Relaxed structures from a DFT study of randomly placed O atoms on N sites in W2N (I41/amd); 12.0 per 100 lattice sites, or 36% of the N sites

They can include metastable forms, forms that only their symmetry keeps from distorting, and reference structures, such as a clean host or a free molecule. Many lattices were held, and may come from another functional. Learned potentials proposed many of the starting structures, and made any amorphous part.

A periodic cell (41 N, 23 O and 128 W atoms), relaxed in PBEsol with the lattice free:
192
Lattice="-6.6282 -10.6463 -4.0374 10.7618 -6.3808 -3.6011 2.4832 -6.4134 11.7415" pbc="T T T"
W 1.857 -14.917 -5.892
O 3.854 -14.907 -5.652
W 4.26 -17.075 -5.466
W 4.292 -12.819 -5.457
W -2.327 -12.748 -4.084
W 1.999 -12.694 -4.04
N -2.157 -10.677 -3.953
O -6.386 -10.645 -3.978
W 6.355 -8.49 -3.875
W 0.064 -14.975 -3.759
O 2.28 -14.944 -3.767
W 6.441 -12.748 -3.795
W -4.301 -10.594 -3.778
W -0.038 -10.612 -3.799
N 2.183 -10.645 -3.838
W 4.462 -14.928 -3.603
N 6.533 -14.905 -3.59
W 4.328 -10.666 -3.629
N 6.505 -10.623 -3.616
W 8.6 -10.668 -3.52
W -4.416 -12.814 -2.163
W -0.066 -12.823 -2.16
W -4.295 -8.503 -2.097
W -0.087 -8.518 -2.095
N -2.262 -12.804 -1.976
W 4.218 -12.81 -1.981
N -2.248 -8.516 -1.974
W 4.223 -8.495 -2.008
W 4.117 -4.195 -1.981
N 2.077 -17.059 -1.861
W 4.291 -17.054 -1.944
N 2.048 -12.815 -1.948
N 2.031 -8.535 -1.871
W 8.576 -12.796 -1.785
W -2.142 -10.662 -1.835
N 6.364 -8.538 -1.773
W 8.577 -8.488 -1.845
W -2.19 -6.407 -1.836
O 6.214 -4.277 -1.833
N 6.404 -17.023 -1.748
N 6.353 -12.763 -1.7
W 2.134 -10.656 -1.742
W 2.073 -6.482 -1.735
W 2.19 -14.916 -1.625
W 6.454 -6.489 -1.613
W 6.566 -14.875 -1.484
W 6.544 -10.646 -1.529
W -4.36 -10.667 -0.259
W -0.098 -14.899 -0.196
W -0.044 -10.718 -0.189
W 4.241 -10.613 -0.095
W 4.229 -6.384 -0.131
W -0.084 -6.307 -0.136
W -0.059 -2.179 -0.139
O 0.255 -17.085 0.019
W 4.32 -14.931 -0.042
N -4.219 -12.791 -0.045
N 0.034 -12.821 -0.048
O 0.089 -8.576 0.034
W 8.675 -6.395 0.037
N 0.087 -4.249 0.001
W 4.356 -19.102 0.06
W -2.141 -12.781 0.125
O 4.609 -12.748 0.119
W 8.642 -10.543 0.092
W -2.178 -8.506 0.132
N 4.355 -8.496 0.1
O 4.688 -4.312 0.072
N 4.474 -17.011 0.169
W 2.081 -12.736 0.152
W 2.224 -8.553 0.249
W 2.129 -4.272 0.163
W 2.357 -17.032 0.269
W 6.423 -8.51 0.337
O 9.006 -8.467 0.279
W 6.578 -17.044 0.36
W 6.648 -12.765 0.389
O 8.839 -12.608 0.359
W 11.068 -8.581 0.482
W -2.15 -14.956 1.806
W 2.09 -14.837 1.791
W -2.247 -10.662 1.751
W 2.037 -6.372 1.846
W 2.165 -19.184 1.883
N -0.002 -14.919 1.913
W 2.194 -10.677 1.85
O -0.102 -10.589 1.937
W 6.657 -6.403 1.949
W 6.49 -14.893 1.993
N 4.25 -10.661 2.017
W 6.38 -10.662 1.968
O 4.123 -6.42 1.994
N -0.102 -6.35 1.998
N -0.022 -2.101 1.975
W 6.569 -19.188 2.066
W 0.059 -17.059 2.123
O 4.304 -14.934 2.069
W -4.223 -12.8 2.08
W 0.045 -12.837 2.08
W 0.061 -4.23 2.131
N 4.325 -19.224 2.172
W 4.366 -12.75 2.225
O 8.448 -10.668 2.19
W 11.016 -10.643 2.178
W 4.401 -8.559 2.217
W 0.029 -8.42 2.176
W 4.443 -4.228 2.176
W 4.48 -17.16 2.284
O 8.554 -14.82 2.276
W 8.863 -8.495 2.4
W 8.833 -12.739 2.485
W 2.19 -16.986 3.69
W -2.076 -12.783 3.735
W 2.188 -12.795 3.746
N -1.958 -10.649 3.836
W -2.04 -8.624 3.76
W 2.226 -8.528 3.796
W 6.561 -8.528 3.808
W 2.315 -4.275 3.787
W 6.63 -17.022 3.92
N -2 -14.919 3.919
N 2.35 -14.93 3.89
W 6.523 -12.794 3.87
N 2.329 -10.668 3.947
N 2.372 -6.396 3.948
W 6.651 -21.272 3.995
O 2.478 -19.165 3.994
W -4.089 -14.953 4.018
W 0.126 -14.95 4.024
W 10.96 -12.865 4.049
O 6.946 -10.593 4.038
N 6.685 -14.878 4.112
W 4.371 -10.663 4.125
W 0.146 -10.641 4.066
W 0.23 -6.354 4.103
W 4.422 -6.378 4.097
N 6.698 -19.165 4.18
W 4.49 -14.94 4.178
W 4.584 -19.182 4.302
O 11.123 -10.65 4.326
W 8.986 -10.627 4.28
W 8.816 -14.99 4.364
W 0.029 -17.091 5.684
W 0.116 -12.806 5.71
W 0.217 -8.536 5.725
O 2.142 -17.169 5.82
W 4.323 -17.015 5.818
N -2.066 -12.788 5.849
N 2.252 -12.818 5.847
W 4.337 -12.792 5.789
W 4.497 -8.515 5.754
N -2.116 -17.05 5.859
W 8.687 -12.794 5.882
W -2.001 -10.738 5.943
N 2.275 -8.536 5.926
N 6.617 -8.546 5.91
N 2.291 -4.273 5.943
O 6.364 -17.084 6.021
W 8.915 -17.068 6.034
W -1.961 -14.92 6.031
W 2.323 -14.867 6.002
O 6.537 -12.911 6.008
W 2.336 -10.639 6.049
W 2.274 -19.244 6.098
O 10.729 -12.755 6.148
W 6.68 -10.603 6.124
W 2.37 -6.406 6.087
W 6.712 -14.996 6.224
W 11.078 -14.922 6.333
W 11.13 -10.631 6.451
W 0.226 -14.939 7.645
W 0.111 -10.673 7.594
W 4.503 -10.682 7.62
W 4.477 -14.917 7.752
N 0.265 -12.799 7.804
W 8.777 -10.708 7.768
N 0.252 -8.543 7.834
W 4.518 -6.424 7.759
N 4.636 -12.788 7.891
N 4.567 -8.563 7.875
W -1.936 -12.795 7.964
W 2.403 -12.792 7.958
N 8.975 -12.765 8.003
W 6.616 -8.551 8.039
W 2.396 -8.487 8.035
W 6.711 -12.723 8.139
W 11.023 -12.781 8.247
W 2.275 -10.67 9.632
N 0.201 -10.629 9.709
W 2.462 -6.402 9.707
O 4.461 -10.655 9.76
W 4.591 -8.474 10.025

A periodic cell (41 N, 23 O and 128 W atoms), relaxed in PBEsol with the lattice free:
192
Lattice="-8.5071 -4.2893 7.5529 -8.916 4.2698 -8.0015 -0.2251 -12.7616 -7.7347" pbc="T T T"
N -9.142 -6.348 -13.811
W -9.052 -8.488 -13.672
W -11.222 -8.466 -12.05
W -6.932 -8.5 -12.003
N -11.127 -10.614 -11.884
N -11.064 -6.356 -11.873
W -13.223 -10.608 -11.805
W -9.021 -10.64 -11.729
W -8.991 -6.376 -11.71
W -4.742 -10.605 -11.588
W -13.374 -8.515 -10.145
W -8.894 0.003 -10.11
W -9.046 -8.485 -10.003
W -9.007 -4.195 -10.045
N -11.272 -8.497 -9.943
N -6.977 -8.51 -9.889
W -4.876 -8.523 -9.875
N -6.905 -4.259 -9.867
N -11.252 -4.238 -9.91
W -11.119 -10.546 -9.771
W -11.088 -6.351 -9.755
W -6.841 -10.633 -9.696
W -6.807 -6.387 -9.697
W -13.368 -6.288 -8.26
W -13.306 -10.783 -8.245
W -9.013 2.13 -8.237
W -9.006 -10.656 -8.113
W -4.614 -10.669 -8.061
W -8.96 -6.347 -8.061
O -13.029 -4.193 -8.091
W -8.917 -2.095 -8.116
W -15.437 -12.8 -8.045
W -15.316 -8.501 -8.008
O -13.181 -8.344 -8.013
W -4.638 -6.35 -8.038
N -8.845 0.031 -8.004
N -8.856 -12.771 -7.897
N -4.471 -12.733 -7.873
N -8.899 -8.518 -7.904
N -8.821 -4.234 -7.941
W -11.036 -0.031 -7.881
W -11.065 -12.763 -7.841
W -6.726 -12.739 -7.76
W -10.982 -8.505 -7.845
W -6.857 -8.53 -7.778
O -4.228 -8.515 -7.81
W -6.713 -4.274 -7.779
W -10.949 -4.249 -7.801
W -6.726 -0.013 -7.826
W -2.339 -12.765 -7.678
W -15.455 -10.639 -6.382
W -15.483 -6.394 -6.374
W -11.253 -10.622 -6.25
N -13.331 -6.411 -6.159
W -11.139 -6.439 -6.205
O -13.481 -2.156 -6.186
W -10.993 -2.097 -6.199
W -6.872 2.15 -6.184
W -11.071 2.185 -6.242
N -13.356 -10.663 -6.139
W -6.622 -10.614 -6.148
W -6.702 -6.411 -6.145
W -6.731 -2.121 -6.114
N -8.978 2.135 -6.12
W -13.248 -12.759 -6.024
O -9.141 -10.682 -6.003
W -2.337 -10.602 -5.996
W -2.367 -6.421 -5.992
W -13.223 -4.314 -5.993
N -8.958 -2.138 -5.985
N -4.612 -2.125 -5.979
N -4.572 -10.635 -5.945
W -13.203 -8.517 -5.9
N -8.975 -6.402 -5.949
N -4.589 -6.401 -5.93
W -8.835 -0.01 -5.896
W -8.844 -12.834 -5.793
W -4.45 -12.768 -5.762
W -8.902 -8.454 -5.786
W -8.787 -4.262 -5.828
W -4.484 -4.268 -5.756
W -4.439 -8.51 -5.699
W -15.39 -4.246 -4.501
W -11.135 -12.764 -4.354
W -15.432 -8.577 -4.413
W -11.081 -4.253 -4.384
N -15.304 -10.645 -4.261
W -11.052 -8.622 -4.288
W -6.703 -8.587 -4.281
O -15.084 -6.342 -4.288
O -14.996 -2.122 -4.298
W -10.975 0.085 -4.307
W -6.671 -12.722 -4.233
W -6.671 -4.211 -4.183
W -6.695 0.041 -4.239
O -10.774 -14.913 -4.094
N -10.979 -10.687 -4.131
O -6.308 -10.66 -4.053
W -13.053 -6.395 -4.05
O -10.844 -6.31 -4.076
W -2.358 -4.259 -4.105
O -10.816 -2.16 -4.058
W -12.975 -2.143 -4.113
N -6.556 2.144 -4.09
O -6.529 -14.878 -3.994
W -13.208 -10.708 -4.032
W -2.303 -8.525 -4.02
O -6.605 -6.483 -4.018
N -6.578 -2.146 -4.009
W -8.731 -14.937 -3.864
W -8.927 -10.68 -3.909
N -2.262 -6.32 -3.872
W -8.697 -2.11 -3.885
W -4.531 -2.116 -3.871
W -4.258 -10.67 -3.835
W -8.769 -6.36 -3.849
W -4.333 -6.352 -3.826
W -0.212 -6.353 -3.753
W -13.264 -4.259 -2.455
W -13.224 -0.05 -2.514
W -13.287 -8.518 -2.42
N -15.372 -4.291 -2.379
N -15.328 -0.02 -2.424
W -8.692 -12.793 -2.29
W -8.693 -8.541 -2.34
O -11.158 -4.322 -2.251
W -8.733 -4.258 -2.279
W -8.742 0.018 -2.28
O -11.319 -12.801 -2.226
O -11.166 -8.55 -2.176
N -6.65 -8.526 -2.177
W -4.483 -8.498 -2.206
W -15.306 -6.433 -2.177
W -4.559 -4.206 -2.18
W -15.241 -2.163 -2.183
O -11.105 -0.149 -2.204
W -4.564 0.002 -2.239
N -6.662 -12.801 -2.108
N -6.696 -0.006 -2.123
O -2.461 0.022 -2.057
W -10.873 -14.87 -1.97
W -10.953 -10.728 -2.014
W -10.904 -6.428 -1.956
N -6.701 -4.269 -2.048
O -2.478 -4.234 -1.98
W -6.521 -14.901 -1.864
W -6.552 -10.661 -1.937
W -6.525 -6.399 -1.878
W -10.847 -2.192 -1.933
W -6.553 -2.139 -1.883
W -2.17 -6.458 -1.755
W -2.241 -2.138 -1.843
W -13.18 -6.417 -0.519
W -13.122 -2.164 -0.534
N -17.337 -0.031 -0.486
W -8.73 -15.019 -0.362
W -8.781 -10.599 -0.42
W -8.78 -6.453 -0.405
N -12.973 -0.045 -0.398
N -12.989 -8.563 -0.309
W -4.379 -6.32 -0.292
N -13.012 -4.29 -0.344
W -8.735 -2.077 -0.338
W -4.359 -2.092 -0.264
O -8.522 -12.735 -0.17
N -8.652 -8.529 -0.236
O -8.48 -4.282 -0.191
W -10.706 -12.791 -0.134
W -10.876 -8.585 -0.084
W -6.594 -8.548 -0.062
W -10.971 -4.264 -0.113
N -4.235 -4.244 -0.078
W -6.372 -4.287 0.044
W -10.931 -6.417 1.458
W -10.83 -2.154 1.521
W -6.691 -6.462 1.615
O -13.261 -2.174 1.584
W -6.509 -2.137 1.615
N -8.744 -10.679 1.686
N -8.816 -6.394 1.708
W -13.018 -4.338 1.777
N -8.776 -2.14 1.774
N -4.405 -2.143 1.84
W -8.687 -8.546 1.878
W -8.695 -4.27 1.915
W -8.603 -12.786 1.967
W -4.196 -4.204 2.034
W -10.882 -4.231 3.378
W -6.468 -4.324 3.451
O -10.667 -6.316 3.558
W -8.631 -6.425 3.802
W -8.445 -4.325 5.411

A periodic cell (41 N, 23 O and 128 W atoms), relaxed in PBEsol with the lattice free:
192
Lattice="-8.5152 -4.3774 7.6125 -8.8375 4.3391 -7.9773 -0.2033 -12.7879 -7.637" pbc="T T T"
N -9.029 -6.303 -13.733
W -8.977 -8.454 -13.599
W -6.855 -8.474 -11.912
W -11.121 -8.423 -11.925
N -11.044 -10.522 -11.784
N -10.992 -6.296 -11.771
W -13.134 -10.606 -11.654
N -6.74 -10.596 -11.707
W -9.039 -2.047 -11.655
W -8.944 -10.605 -11.62
W -8.922 -6.358 -11.622
W -4.704 -10.583 -11.496
W -8.787 0.042 -10.052
W -13.274 -8.509 -9.997
W -8.923 -4.172 -9.963
W -8.959 -8.454 -9.885
N -11.168 -8.495 -9.811
N -6.897 -8.52 -9.791
W -4.81 -8.518 -9.789
N -6.841 -4.259 -9.774
N -11.164 -4.237 -9.804
W -11.06 -10.536 -9.672
W -11.018 -6.34 -9.655
W -6.775 -10.651 -9.58
W -6.76 -6.386 -9.611
W -8.94 2.191 -8.238
W -13.211 -10.835 -8.096
W -13.257 -6.271 -8.11
W -8.968 -10.667 -8.001
W -4.547 -10.694 -7.96
W -8.846 -2.066 -8.043
W -15.207 -8.536 -7.86
O -13.087 -8.304 -7.87
W -4.597 -6.363 -7.937
W -8.901 -6.341 -7.942
O -13.012 -4.15 -7.931
N -8.772 -4.213 -7.858
N -8.795 0.082 -7.949
N -8.827 -12.794 -7.796
N -4.463 -12.77 -7.758
N -8.841 -8.519 -7.78
N -4.445 -4.282 -7.752
W -10.967 -0.007 -7.779
W -6.671 0.01 -7.793
W -11.005 -12.8 -7.703
W -10.926 -8.499 -7.706
W -6.805 -8.541 -7.675
O -4.181 -8.545 -7.723
W -10.887 -4.262 -7.702
W -6.649 -4.275 -7.691
W -6.684 -12.784 -7.626
W -2.334 -12.801 -7.574
W -15.366 -6.419 -6.267
W -15.37 -10.689 -6.249
W -10.94 -2.082 -6.155
W -6.808 2.19 -6.173
W -10.986 2.265 -6.234
W -11.171 -10.645 -6.127
W -11.052 -6.42 -6.073
W -6.654 -6.406 -6.051
O -13.383 -2.262 -6.124
W -6.676 -2.056 -6.068
N -8.898 2.185 -6.116
N -13.264 -10.724 -5.985
W -6.595 -10.639 -6.046
N -13.221 -6.441 -6.013
W -13.183 -12.809 -5.88
O -9.048 -10.714 -5.888
W -2.303 -10.655 -5.915
W -2.326 -6.461 -5.916
N -8.891 -2.097 -5.919
N -4.555 -2.121 -5.903
N -4.542 -10.672 -5.843
W -13.117 -8.554 -5.768
N -8.884 -6.398 -5.837
N -4.527 -6.416 -5.838
W -13.044 -4.328 -5.806
W -8.746 0.035 -5.849
W -8.785 -12.875 -5.691
W -4.423 -12.798 -5.654
W -8.871 -8.459 -5.655
W -8.739 -4.248 -5.744
W -4.416 -8.54 -5.615
W -4.418 -4.272 -5.648
W -15.325 -4.212 -4.398
W -15.328 -8.637 -4.262
W -11.09 -12.792 -4.233
W -6.658 -8.605 -4.175
O -15.074 -6.325 -4.174
W -10.872 -4.112 -4.164
O -14.876 -2.09 -4.237
W -6.635 0.076 -4.189
W -10.917 0.181 -4.24
W -6.638 -12.767 -4.109
N -15.249 -10.701 -4.122
W -10.989 -8.666 -4.107
W -6.624 -4.183 -4.107
W -12.884 -2.069 -4.057
O -10.667 -14.837 -3.995
N -10.938 -10.713 -3.997
O -10.862 -6.111 -3.983
W -2.303 -4.298 -4.005
N -6.533 -2.121 -3.971
O -10.711 -1.916 -4.048
O -6.474 -14.908 -3.869
W -13.159 -10.776 -3.873
O -6.312 -10.692 -3.935
W -2.28 -8.559 -3.938
W -13.008 -6.49 -3.907
O -6.635 -6.5 -3.93
W -8.888 -10.736 -3.777
N -2.254 -6.329 -3.795
W -8.64 -2.142 -3.814
W -4.46 -2.112 -3.801
W -8.664 -14.982 -3.742
W -4.258 -10.712 -3.728
W -8.796 -6.386 -3.732
W -4.323 -6.403 -3.733
W -13.19 -4.272 -2.407
N -15.221 -0.056 -2.351
W -13.113 -0.028 -2.448
W -13.241 -8.599 -2.251
N -15.283 -4.37 -2.28
W -8.719 0.065 -2.272
W -8.649 -12.866 -2.152
W -8.654 -8.608 -2.217
W -8.67 -4.301 -2.18
W -4.522 -4.217 -2.156
W -15.196 -2.206 -2.155
O -10.951 -0.307 -2.155
W -4.519 0.038 -2.224
O -11.244 -12.944 -2.094
N -6.621 -8.591 -2.064
W -4.468 -8.531 -2.113
W -15.269 -6.513 -2.061
O -11.157 -4.529 -2.09
O -2.398 -0.083 -2.053
N -6.647 -0.002 -2.079
N -6.625 -12.884 -1.983
O -11.143 -8.74 -2.002
N -6.637 -4.303 -1.976
W -10.881 -2.33 -1.952
W -10.875 -15.01 -1.89
W -10.924 -10.851 -1.868
W -10.922 -6.595 -1.907
O -2.441 -4.342 -1.896
W -2.24 -2.233 -1.875
W -6.522 -2.142 -1.855
W -6.526 -10.722 -1.808
W -6.544 -6.442 -1.793
W -6.5 -15.001 -1.739
W -2.175 -6.526 -1.675
W -13.074 -2.214 -0.486
W -13.139 -6.486 -0.387
W -8.73 -15.14 -0.254
W -8.767 -10.676 -0.286
W -8.798 -6.52 -0.313
N -12.973 -4.355 -0.281
W -8.749 -2.091 -0.342
N -12.938 -0.084 -0.34
W -4.395 -6.349 -0.219
W -4.343 -2.112 -0.246
W -15.159 -0.085 -0.246
N -8.632 -8.586 -0.115
O -8.495 -4.267 -0.084
N -4.254 -4.263 -0.066
W -10.667 -12.921 0.011
O -8.492 -12.799 -0.03
W -10.922 -4.343 0.006
W -10.85 -8.679 0.085
W -6.562 -8.604 0.061
W -6.378 -4.336 0.123
W -10.802 -2.16 1.541
W -10.895 -6.474 1.58
O -13.193 -2.228 1.632
W -6.493 -2.152 1.64
W -6.69 -6.472 1.687
N -8.695 -10.776 1.817
N -8.794 -6.443 1.8
W -13.011 -4.398 1.843
N -8.738 -2.169 1.78
N -4.38 -2.164 1.859
W -8.66 -8.642 1.992
W -8.639 -4.313 2.022
W -4.213 -4.216 2.034
W -8.577 -12.895 2.102
W -10.888 -4.122 3.449
W -6.405 -4.37 3.502
O -10.823 -6.119 3.648
W -8.744 -6.593 3.89
W -8.426 -4.415 5.404
N -8.457 -4.392 7.522

A periodic cell (41 N, 23 O and 128 W atoms), relaxed in PBEsol with the lattice free:
192
Lattice="-6.6258 -10.6516 -4.0678 13.0097 -4.247 0.3525 -1.848 -6.3946 11.6339" pbc="T T T"
W -4.448 -8.549 -2.239
W -0.124 -12.785 -2.071
W -0.051 -8.542 -2.076
N -2.303 -12.783 -2
W 4.229 -12.821 -2.03
N -2.328 -8.534 -1.959
W 4.231 -8.487 -1.989
N 2.023 -12.771 -1.88
N 2.05 -8.51 -1.889
N 6.346 -12.784 -1.788
W -2.169 -6.42 -1.841
W 2.148 -10.66 -1.687
W -2.154 -10.647 -1.741
W 2.177 -6.376 -1.658
W 6.467 -14.894 -1.593
W 6.526 -10.654 -1.61
W -4.448 -10.701 -0.301
W -0.047 -2.067 -0.219
W -0.016 -14.99 -0.138
W 4.256 -14.993 -0.1
W 0.005 -10.625 -0.144
W 4.32 -10.596 -0.061
O -4.224 -8.439 -0.11
W -0.015 -6.444 -0.139
W -6.52 -12.786 -0.043
N -4.35 -12.753 -0.038
O 0.255 -12.754 0.019
W 8.659 -10.585 0.042
N 0.067 -8.517 0.033
W 4.296 -6.441 0.004
W 8.663 -6.33 0.044
W -1.987 -4.298 0.049
O 0.226 -4.178 0.045
W 4.298 -2.074 -0.025
W -2.31 -12.784 0.103
O 4.52 -12.77 0.098
W -2.044 -8.518 0.134
N 4.406 -8.519 0.111
W 2.273 -12.735 0.219
W 2.199 -8.546 0.208
O 9.002 -8.507 0.241
W 2.324 -4.273 0.22
O 4.488 -4.251 0.22
N 8.778 -4.242 0.22
W 6.613 -12.761 0.304
W 6.46 -8.521 0.254
W 6.637 -4.26 0.321
W 10.82 -4.287 0.389
W -2.258 -10.664 1.745
W -2.138 -6.358 1.73
W -2.073 -14.876 1.758
O -4.5 -10.774 1.821
W 2.173 -14.874 1.856
W 2.316 -10.652 1.906
W 6.556 -10.61 1.917
W 6.548 -6.45 1.922
W 2.2 -6.389 1.894
N 0.005 -2.152 1.898
W 2.175 -2.171 1.898
N -0.037 -14.881 1.983
N 4.272 -14.891 1.997
W 6.363 -14.844 1.952
O -0.231 -10.643 1.96
W -4.265 -8.489 2.023
N 0.012 -6.399 1.962
W 10.891 -6.419 2.009
W -4.251 -12.854 2.095
W 0.065 -12.807 2.144
N 4.362 -10.638 2.066
W 0.14 -8.477 2.134
N 4.366 -6.354 2.116
N 8.699 -6.398 2.145
W 4.316 -17.035 2.158
W 4.421 -12.762 2.247
N 8.678 -10.678 2.152
W 4.42 -8.491 2.226
W 0.129 -4.266 2.175
W 8.747 -8.511 2.337
W 8.771 -4.232 2.348
W 4.48 -4.242 2.357
W -6.545 -12.749 3.476
W -2.129 -8.512 3.613
W -2.03 -12.708 3.697
W 2.177 -16.99 3.781
O -6.249 -14.851 3.796
W 2.227 -12.745 3.8
W 2.218 -8.512 3.787
N -2.036 -6.404 3.826
W 2.218 -4.275 3.823
O -1.974 -14.976 3.892
W 6.531 -12.719 3.862
W -4.07 -10.676 3.933
N -1.943 -10.647 3.868
W 6.557 -8.523 3.891
W -4.134 -14.941 3.961
N 2.303 -14.917 3.965
O 6.868 -14.931 4.025
N 6.639 -10.652 4.02
N 2.335 -10.635 4.011
W 10.845 -8.513 4.021
N 2.291 -6.387 3.999
N 6.623 -6.394 4.025
W 0.214 -14.865 4.081
W 4.352 -14.912 4.102
W 0.172 -10.652 4.055
W 0.102 -6.396 4.073
N 10.967 -6.39 4.112
W 4.445 -10.614 4.167
W 4.416 -6.381 4.22
W 8.772 -6.38 4.244
W 8.788 -10.627 4.266
W -4.092 -17.037 5.648
W -4.333 -12.808 5.557
W 0.098 -17.059 5.711
W 0.178 -12.755 5.74
O -2.158 -8.604 5.745
W 0.004 -8.525 5.703
W -0.099 -4.279 5.735
N -2.054 -17.013 5.757
W 4.35 -17.004 5.808
O -2.305 -12.788 5.813
W 4.457 -12.806 5.808
N 2.229 -17.019 5.908
W -6.258 -15.009 5.936
W 8.663 -12.816 5.883
N 2.224 -12.735 5.922
W 4.474 -8.527 5.85
O 2.069 -8.437 5.903
W -2.038 -6.318 5.923
O 1.946 -4.258 5.933
O 6.512 -17.159 5.963
W -1.927 -14.939 6.021
N 6.567 -12.81 5.97
W -1.933 -10.701 5.998
N 6.508 -8.517 6.003
W 8.709 -8.493 5.97
W 2.34 -14.885 6.097
W 6.663 -14.868 6.137
W 2.343 -10.681 6.109
W 6.637 -10.627 6.125
N 10.783 -8.52 6.147
W 6.664 -6.373 6.134
W 2.309 -6.341 6.107
W 2.337 -19.095 6.172
W -4.208 -10.673 7.481
W 0.121 -19.21 7.649
O -8.179 -17.046 7.578
W -4.1 -14.883 7.57
W 0.177 -14.889 7.644
W 0.137 -6.428 7.615
W 4.51 -19.107 7.739
W 4.52 -14.916 7.711
N -4.005 -12.777 7.672
W 4.476 -10.681 7.742
W 0.199 -10.558 7.657
W 4.483 -6.427 7.704
W -6.095 -17.088 7.764
N -3.99 -17.054 7.771
O 0.42 -16.996 7.828
W 8.798 -10.728 7.78
N 0.299 -8.488 7.814
W -1.956 -17.057 7.876
N 4.691 -17.042 7.911
W -1.95 -12.795 7.893
O 0.387 -12.782 7.859
N 4.641 -12.763 7.92
W -1.953 -8.47 7.896
O 4.839 -8.497 7.929
W 2.541 -17.003 8.007
W 2.528 -12.758 8.019
N 8.974 -12.787 7.973
W 2.337 -8.48 8.019
W 6.788 -17.015 8.098
W 6.748 -12.749 8.074
W 6.864 -8.496 8.095
O 9.064 -8.542 8.094
W 11.125 -8.486 8.246
W -1.957 -10.677 9.541
W -2.085 -6.347 9.544
N -4.175 -10.67 9.589
W 2.384 -10.615 9.687
W 6.612 -10.627 9.74
O -0.063 -6.411 9.737
N 4.516 -14.912 9.797
W 6.68 -14.872 9.787
N 0.161 -10.65 9.764
N 4.495 -10.64 9.867
O 8.757 -10.544 9.913
W 0.311 -8.579 9.932
W 4.646 -12.786 10.034
W 4.611 -8.534 10.048
W 8.94 -12.885 10.09
